Relaxed structures: amorphous Ti60Zr33Te7 oxide

A learned potential made each cell by melting and quenching, and DFT then relaxed it at 0 K.

A cell of the glass, with its volume free (O66Te2Ti20Zr11), relaxed in r2SCAN+rVV10:
99
Lattice="10.518 0 0 0 10.518 0 0 0 10.518" pbc="T T T"
Ti 4.556 2.746 0.008
O 3.381 4.42 0.037
Ti 8.812 1.203 0.173
O 10.487 2.207 0.196
O 4.872 7.13 0.201
Zr 1.511 0.675 0.278
O 0.223 4.838 0.402
O 3.102 1.841 0.51
O 9.991 10.198 0.509
O 9.945 7.489 0.649
O 7.429 8.466 0.825
O 7.2 0.564 0.967
O 8.343 3.967 0.951
Ti 1.846 5.125 0.986
Zr 3.127 8.099 1.129
Ti 9.026 5.933 1.316
O 5.147 9.445 1.327
O 5.625 2.821 1.48
Ti 6.018 7.412 1.708
O 2.404 9.91 1.669
O 7.097 5.941 1.836
Ti 10.218 3.168 1.892
Ti 9.703 8.905 1.89
O 8.993 1.764 2.138
O 1.835 6.662 2.097
Ti 6.694 4.05 2.228
O 0.961 1.297 2.339
O 1.653 3.837 2.349
Ti 6.628 10.095 2.444
O 9.911 5.07 2.724
O 4.295 7.38 2.687
O 9.073 7.347 2.893
O 0.596 8.923 2.963
O 8.526 9.867 3.11
O 5.344 4.816 3.232
Ti 1.846 0.075 3.357
O 6.449 8.35 3.388
O 7.68 3.521 3.66
Zr 0.476 6.757 3.726
O 6.244 0.612 3.771
O 3.473 9.715 3.916
O 10.223 2.87 3.997
O 2.89 1.577 4.057
Zr 9.223 1.018 4.228
Zr 1.709 3.194 4.336
Ti 4.049 7.968 4.493
Zr 8.082 8.263 4.699
O 2.296 7.437 4.8
O 0.584 0.436 4.917
Ti 5.081 4.384 4.938
Zr 4.568 0.683 4.997
O 5.083 2.647 5.022
O 0.987 5.253 4.992
O 3.187 4.346 5.087
O 8.291 6.199 5.145
Te 8.573 4.1 5.237
O 10.137 8.031 5.184
O 4.431 6.399 5.524
O 8.337 10.119 5.702
O 8.367 2.167 5.774
O 6.744 4.529 5.923
O 4.758 9.114 5.854
Ti 2.576 5.904 5.995
O 6.785 7.834 6.212
O 1.47 2.678 6.516
O 3.288 0.762 6.636
Ti 1.243 0.506 6.855
O 5.987 0.939 6.906
Ti 7.395 6.146 6.918
Ti 0.026 7.938 6.962
O 1.537 9.245 7.08
O 1.196 6.658 7.252
O 10.077 0.648 7.436
Zr 8.104 0.857 7.39
Ti 5.329 8.175 7.414
O 8.868 7.282 7.564
O 3.005 4.924 7.665
O 5.779 6.212 7.843
O 8.256 4.698 7.85
Ti 4.545 0.957 7.98
O 3.632 7.442 7.978
Te 1.977 3.215 8.281
O 3.828 2.732 8.48
O 4.697 9.704 8.523
O 1.735 1.212 8.701
Ti 1.998 8.058 8.779
O 6.697 8.339 8.769
O 0.099 8.427 8.862
O 8.182 2.324 9.217
Zr 4.288 5.747 9.188
O 8.116 10.299 9.222
Ti 7.733 4.21 9.512
Zr 8.703 8.018 9.502
O 5.451 1.292 9.673
O 5.89 4.295 9.697
O 2.452 9.349 9.905
O 8.268 6.045 10.006
O 2.365 6.741 10.121
Zr 6.141 9.857 10.05

A cell of the glass, with its volume free (O68Te3Ti20Zr11), relaxed in r2SCAN+rVV10:
102
Lattice="10.8503 0 0 0 10.8503 0 0 0 10.8503" pbc="T T T"
Ti 6.731 2.646 0.001
Ti 9.895 4.087 0.162
Zr 9.574 10.332 0.243
O 0.309 5.572 0.335
O 2.923 2.088 0.372
Zr 5.036 5.629 0.528
O 5.52 1.498 0.64
O 8.498 2.862 0.644
O 8.795 5.569 0.835
O 7.953 9.172 0.797
O 5.001 9.876 0.778
Ti 6.713 10.397 1.142
Ti 3.986 0.477 1.214
O 6.496 4.269 1.17
Ti 1.989 5.486 1.17
Zr 10.119 7.228 1.412
O 2.237 10.353 1.387
O 10.488 0.985 1.507
Ti 1.153 2.408 1.506
O 6.386 6.708 1.751
O 10.409 3.434 2.014
O 1.288 7.107 1.984
O 10.435 9.289 1.98
O 1.847 4.026 2.11
O 3.695 6.056 2.161
Ti 7.624 5.293 2.257
O 7.533 0.902 2.445
Ti 9.09 2.178 2.486
O 4.245 3.449 2.789
O 4.492 0.56 2.934
O 6.402 9.499 2.863
O 1.871 1.473 2.992
O 8.757 6.802 3.034
Zr 0.63 10.584 3.165
O 8.062 3.695 3.277
Zr 6.107 7.619 3.547
O 9.917 1.24 3.837
Ti 4.239 4.909 3.78
O 2.331 9.484 3.838
O 6.054 5.37 3.906
Zr 2.122 7.413 3.862
Ti 6.575 0.144 3.969
Zr 3.619 2.057 4.167
O 4.255 7.884 4.163
O 0.162 7.815 4.253
O 5.877 1.843 4.612
O 2.601 5.607 4.708
O 8.09 10.407 4.762
Ti 7.015 3.256 4.884
Ti 9.382 7.386 4.885
O 7.414 7.751 5.043
O 4.095 3.733 5.275
Ti 3.715 9.506 5.281
O 5.581 9.94 5.324
O 0.325 10.655 5.252
O 3.179 0.461 5.424
O 8.435 2.376 5.526
O 1.862 2.591 5.575
O 9.609 5.796 5.62
Ti 9.35 0.782 5.664
O 2.468 8.137 5.922
Ti 1.469 0.938 6.223
O 6.562 3.958 6.445
O 9.32 8.576 6.427
Zr 2.506 4.421 6.545
Zr 7.164 9.145 6.534
O 8 0.217 7.027
O 10.511 1.378 7.055
O 0.219 4.028 7.092
O 5.589 7.771 7.114
O 3.67 9.725 7.226
Te 9.369 4.861 7.345
O 1.765 6.116 7.361
O 4.231 4.756 7.693
Te 2.68 7.693 7.745
O 2.038 0.965 7.947
Ti 5.788 3.963 8.085
Ti 3.968 0.306 8.323
O 9.85 6.385 8.306
O 1.127 8.651 8.3
O 7.694 8.272 8.448
Zr 9.853 8.41 8.423
O 4.385 2.125 8.52
O 5.872 10.645 8.488
Zr 0.447 2.512 8.586
O 2.164 3.513 8.553
O 6.847 5.396 8.612
Ti 6.267 7.135 8.623
Ti 7.473 0.566 8.762
O 7.034 2.413 8.952
O 9.172 10.31 9.068
O 9.655 3.757 9.189
Ti 3.464 3.195 9.832
O 3.341 10.486 9.893
O 5.245 3.862 10.089
O 5.136 7.089 10.065
O 0.612 10.701 10.15
O 10.176 8.254 10.508
O 0.514 2.789 10.614
O 3.118 4.996 10.647
Te 1.886 9.459 10.593
O 7.741 0.65 10.689

A cell of the glass, with its volume free (O66Te2Ti20Zr11), relaxed in r2SCAN+rVV10:
99
Lattice="10.6204 0 0 0 10.6204 0 0 0 10.6204" pbc="T T T"
Zr 8.229 6.917 0.121
O 4.039 7.211 0.108
Ti 7.083 2.058 0.506
Ti 10.402 2.501 0.515
O 3.831 2.297 0.841
O 0.905 3.909 0.785
O 7.502 8.787 0.778
O 4.116 9.824 0.916
O 8.491 0.737 0.985
O 8.702 3.182 0.979
Zr 5.343 5.582 0.983
Ti 0.563 5.909 1.007
Zr 2.52 0.778 1.121
O 9.953 7.425 1.214
O 1.696 7.576 1.167
Ti 0.385 9.004 1.183
O 6.265 3.62 1.412
Ti 3.312 8.243 1.743
O 0.335 1.269 1.791
O 7.305 5.959 1.753
Zr 6.021 9.977 1.774
O 3.793 4.505 1.997
O 6.072 1.312 2.135
O 9.835 5.119 2.334
O 1.924 9.722 2.33
O 4.433 6.754 2.531
O 10.011 9.505 2.631
Zr 8.02 4.226 2.671
O 1.504 5.577 2.652
Ti 9.31 0.572 2.8
Zr 4.769 2.757 2.81
O 6.354 8.138 2.858
O 2.996 1.407 3.174
O 4.506 9.609 3.314
O 7.703 10.136 3.427
O 8.442 2.219 3.459
Ti 3.112 5.586 3.568
O 2.807 7.816 3.724
Te 8.093 8.27 3.738
O 6.26 4.034 3.961
Ti 0.148 5.138 4.014
Zr 2.667 9.937 4.205
O 0.496 3.121 4.262
O 3.514 3.762 4.317
Zr 4.932 7.81 4.348
O 10.271 6.833 4.52
O 10.001 0.712 4.615
O 9.046 4.384 4.633
Ti 2.156 2.51 4.664
O 5.207 1.845 4.878
O 1.758 5.368 5.043
Ti 9.339 2.545 5.067
O 4.218 6.073 5.165
O 6.814 7.69 5.209
O 1.072 9.155 5.327
O 1.971 0.801 5.42
Ti 6.079 3.153 5.576
O 8.9 8.756 5.584
O 4.006 9.211 5.817
Ti 10.485 7.889 5.936
Ti 0.348 0.133 6.255
O 7.754 2.562 6.313
O 2.193 3.056 6.428
Zr 3.13 4.921 6.591
O 10.133 1.837 6.783
O 5.073 3.929 7
Zr 7.639 7.649 7.191
O 9.66 6.795 7.274
O 6.968 5.85 7.412
O 10.37 9.403 7.411
O 1.857 6.21 7.571
Te 4.419 9.812 7.563
O 5.88 8.707 7.708
O 1.456 0.45 7.883
O 0.025 4.228 7.879
Ti 8.422 2.015 8.127
O 4.239 6.178 8.108
Zr 1.119 2.49 8.197
O 8.094 0.314 8.334
Ti 0.175 5.876 8.441
O 3.076 8.813 8.422
Ti 5.645 5.085 8.491
O 2.692 3.715 8.685
Ti 0.855 9.514 8.959
O 8.132 8.227 9.093
Ti 2.88 6.993 9.24
O 0.997 7.722 9.23
O 9.914 2.143 9.346
O 7.206 2.711 9.323
O 6.56 5.985 9.934
Ti 8.085 9.971 10.023
O 4.592 4.448 10.056
O 9.816 5.728 10.071
O 1.694 2.002 10.207
O 1.954 5.625 10.213
O 9.99 9.695 10.24
O 6.458 0.319 10.429
Ti 2.823 3.713 10.501
O 1.692 9.97 10.549

A cell of the glass, with its volume free (O66Te2Ti20Zr11), relaxed in r2SCAN+rVV10:
99
Lattice="10.6219 0 0 0 10.6219 0 0 0 10.6219" pbc="T T T"
Ti 7.755 7.206 0.01
Zr 5.236 9.132 0.272
O 3.715 0.019 0.517
O 3.491 5.429 0.632
O 6.703 0.24 0.739
O 9.316 9.204 0.818
O 1.632 9.087 0.91
O 5.1 3.611 0.988
Zr 7.169 4.397 1.206
Ti 10.316 5.299 1.342
O 0.598 6.857 1.279
Zr 2.732 7.26 1.285
O 1.273 0.898 1.418
O 8.572 5.972 1.411
O 6.936 8.345 1.435
Ti 10.537 2.204 1.457
Ti 8.096 10.09 1.807
O 8.973 3.498 1.945
O 4.461 8.059 1.882
O 9.19 1.078 2.193
O 0.729 3.93 2.257
Ti 4.272 4.812 2.258
O 5.793 5.741 2.342
Ti 1.752 10.085 2.829
Te 5.285 1.838 2.852
O 2.83 5.826 2.909
O 6.659 3.262 3.029
O 3.912 3.237 3.315
Zr 6.096 7.761 3.318
O 2.192 8.326 3.356
O 7.049 0.963 3.484
Ti 8.381 2.392 3.471
O 8.119 9.323 3.474
O 2.873 0.543 3.603
O 5.389 9.677 3.567
O 0.199 10.147 3.72
O 7.594 6.556 4.024
Ti 0.633 4.061 4.146
O 0.965 2.318 4.338
O 0.403 6.04 4.34
O 9.394 4.071 4.509
Zr 2.344 6.768 4.598
O 4.537 7.017 4.593
O 5.015 1.533 4.726
Ti 9.342 10.018 4.709
O 9.154 1.459 4.848
Zr 2.869 2.157 4.981
Ti 6.084 10.478 4.984
O 2.289 4.331 5.201
Zr 9.045 6.076 5.151
O 9.516 8.196 5.282
O 6.434 8.431 5.619
O 7.697 10.517 6.018
Ti 5.525 6.872 6.163
O 5.016 5.009 6.326
O 2.388 0.64 6.402
O 10.18 10.35 6.523
O 2.76 6.515 6.611
O 5.173 10.571 6.638
O 7.663 3.118 6.686
O 7.375 5.991 6.658
Zr 8.83 1.457 6.932
O 3.584 2.757 6.885
Ti 3.37 4.639 6.91
O 10.142 6.487 7.022
Ti 10.056 8.382 7.027
O 1.321 8.728 7.072
Ti 1.176 0.043 7.59
O 4.953 7.83 7.593
Zr 6.643 9.39 7.737
O 0.014 1.838 7.755
Te 7.176 4.506 7.879
O 8.553 8.76 7.867
Zr 3.99 0.944 7.97
O 1.111 4.39 8.037
Zr 2.881 7.823 8.246
O 7.63 0.795 8.485
O 8.948 4.62 8.455
O 2.889 9.874 8.568
O 3.763 5.023 8.67
Ti 10.557 5.699 8.676
O 2.015 1.327 8.974
O 5.386 10.444 9.136
Ti 0.852 2.921 9.156
O 4.927 2.343 9.257
O 1.213 7.081 9.273
O 0.446 9.797 9.393
O 6.679 8.336 9.588
Ti 6.541 1.406 9.843
O 9.41 7.123 9.762
Ti 3.897 3.928 10.107
O 3.718 7.922 10.123
O 6.812 5.734 10.247
O 2.307 3.212 10.347
O 0.043 4.667 10.339
O 10.251 2.145 10.379
O 7.332 2.909 10.402
Ti 2.09 0.063 10.505
Ti 0.069 8.38 10.487

A cell of the glass, with its volume free (O68Te3Ti20Zr11), relaxed in r2SCAN+rVV10:
102
Lattice="10.7065 0 0 0 10.7065 0 0 0 10.7065" pbc="T T T"
O 7.809 7.501 0.125
O 9.891 2.078 0.163
O 3.067 8.98 0.197
O 3.71 2.771 0.307
Te 3.52 4.615 0.329
O 0.485 7.029 0.736
Ti 6.296 0.25 0.771
O 2.41 0.77 0.888
O 7.332 3.712 0.958
O 7.918 10.03 1.037
Ti 0.498 0.993 1.161
O 10.114 4.341 1.379
Ti 8.992 2.979 1.61
O 2.098 4.569 1.663
O 4.862 4.641 1.709
Ti 7.455 8.194 1.755
Ti 3.892 8.712 1.808
O 5.697 9.094 1.752
O 0.193 9.992 1.777
O 4.955 1.006 1.917
O 3.779 6.958 1.929
O 7.418 1.504 2.066
Ti 0.129 5.853 2.101
O 9.859 1.53 2.488
Ti 8.629 0.064 2.694
Ti 3.23 0.953 2.682
O 1.575 1.976 2.725
Zr 5.984 2.977 2.662
O 9.242 6.282 2.811
O 6.611 6.859 2.833
O 2.75 9.75 2.833
O 8.716 8.759 3.02
Ti 4.918 6.004 3.141
Ti 2.246 3.657 3.334
O 1.243 7.345 3.268
O 3.873 2.689 3.367
O 8.187 3.582 3.469
O 0.697 4.863 3.736
O 6.002 4.728 3.94
Zr 0.621 9.292 3.896
O 7.182 10.467 3.894
O 3.312 5.208 3.993
Zr 7.916 5.683 4.148
O 9.683 10.586 4.358
O 6.273 2.179 4.546
Ti 2.429 6.78 4.52
O 4.361 7.367 4.491
O 4.112 0.163 4.608
O 1.445 0.253 4.898
Ti 5.848 0.396 5.049
Ti 8.076 2.705 5.204
O 9.987 2.766 5.223
O 1.762 3.254 5.24
Zr 8.362 9.273 5.314
O 7.44 7.303 5.415
O 10.22 8.313 5.371
O 2.08 8.507 5.393
Ti 0.351 4.593 5.55
O 9.558 5.594 5.568
Ti 0.749 1.717 5.745
O 6.337 9.572 6.032
O 7.756 4.179 6.128
O 1.553 6.06 6.059
O 7.791 1.055 6.225
Zr 5.532 7.662 6.151
Zr 2.899 10.259 6.416
Te 4.086 2.731 6.724
O 5.005 1.035 6.797
O 2.501 1.609 6.784
O 5.049 5.886 7.045
Zr 0.716 7.725 7.039
O 4.003 8.688 7.068
O 0.877 9.811 7.262
O 10.555 4.096 7.439
O 8.777 9.414 7.438
O 0.057 1.47 7.455
Ti 8.944 5.067 7.491
O 9.787 6.746 7.91
O 6.66 2.744 8.002
Te 7.051 0.912 8.101
O 6.235 7.998 8.287
Ti 10.202 10.428 8.353
O 3.846 2.924 8.522
O 7.553 5.878 8.492
O 3.186 10.578 8.553
Ti 5.628 6.099 8.716
O 8.867 1.073 8.799
O 1.708 7.889 8.814
Ti 10.282 2.653 8.946
Zr 8.27 7.835 8.9
O 8.806 3.851 9.124
Zr 4.262 8.868 9.134
O 1.244 2.925 9.528
O 9.909 8.966 9.579
Zr 2.664 1.513 9.658
O 4.366 6.921 9.687
Ti 7.028 3.468 9.826
O 5.584 4.551 9.79
O 0.725 0.238 9.886
O 5.547 10.095 10.05
O 6.682 1.641 10.215
Zr 1.008 8.666 10.53

A cell of the glass, with its volume free (O66Te2Ti20Zr11), relaxed in r2SCAN+rVV10:
99
Lattice="10.6095 0 0 0 10.6095 0 0 0 10.6095" pbc="T T T"
O 1.315 5.178 0.037
Ti 0.758 6.894 0.063
O 9.478 6.853 0.198
O 2.043 9.92 0.172
Ti 0.539 3.27 0.35
Ti 7.048 1.361 0.43
O 4.366 8.609 0.497
O 8.688 0.47 0.649
O 7.527 8.528 0.637
Ti 10.36 10.506 0.568
Zr 5.496 4.226 0.892
Ti 8.535 4.217 1.208
O 4.745 6.128 1.174
O 1.779 7.458 1.395
O 7.186 2.993 1.555
O 3.918 0.148 1.734
O 9.782 2.88 1.683
Zr 5.918 9.358 1.71
O 10.064 8.93 1.835
O 1.555 3.217 1.997
O 6.352 0.758 2.075
Zr 8.609 7.451 2.142
Zr 2.478 9.171 2.131
O 0.754 0.332 2.222
O 4.268 3.085 2.175
O 8.864 5.482 2.443
O 6.66 7.636 2.726
Ti 5.027 6.577 2.901
O 6.091 4.956 2.978
O 4.277 8.398 2.977
Ti 2.891 3.9 3.052
O 8.946 0.322 3.364
Zr 4.626 1.236 3.379
Zr 10.557 1.954 3.351
O 3.44 5.619 3.609
Ti 10.332 9.587 3.6
O 1.444 8.91 3.834
O 6.086 10.162 4.036
O 9.245 8.134 4.096
Ti 7.595 0.926 4.414
O 6.128 2.221 4.42
O 8.85 2.631 4.413
O 3.25 2.666 4.351
O 3.612 10.488 4.525
O 0.775 3.417 4.57
Ti 6.383 4.07 4.565
O 0.454 0.465 4.745
O 5.314 7.097 4.965
Ti 4.892 8.967 4.991
O 5.132 4.719 5.62
O 7.673 4.798 5.595
Ti 3.627 6.356 5.702
O 3.158 8.172 5.718
Zr 1.926 10.009 5.711
Zr 9.687 3.925 5.817
O 10.1 5.868 5.767
Ti 2.167 3.206 5.932
O 2.369 5.096 6.016
Ti 9.427 7.495 5.984
O 7.965 0.619 6.084
O 7.65 7.465 6.335
O 0.273 8.78 6.256
O 2.33 1.379 6.431
O 5.554 9.399 6.586
Zr 6.446 5.976 6.922
O 0.699 3.211 7.106
O 8.701 3.07 7.398
O 4.4 6.412 7.445
O 3.44 3.4 7.583
O 5.822 1.234 7.833
O 1.78 10.037 7.837
O 10.114 0.729 7.925
Ti 8.42 1.122 7.866
O 9.654 7.621 7.941
O 6.217 4.002 8.108
Ti 0.513 8.761 8.244
Ti 5.913 10.076 8.243
Zr 1.403 1.473 8.279
O 8.029 5.779 8.334
O 7.727 9.875 8.48
Ti 4.975 2.703 8.603
Te 2.582 4.743 8.772
O 4.126 9.273 8.76
Ti 8.027 4.053 8.9
O 6.176 7.619 8.958
O 1.543 7.464 9.082
O 3.406 1.248 9.208
O 7.855 2.071 9.428
Zr 8.26 7.877 9.388
O 1.756 3.186 9.455
Te 4.341 7.51 9.488
O 4.107 4.421 9.823
O 10.149 9.224 9.782
O 9.571 4.058 10.153
O 0.452 1.484 10.344
Ti 3.692 10.518 10.349
O 5.843 10.538 10.332
O 5.5 2.478 10.35
O 7.202 4.91 10.606
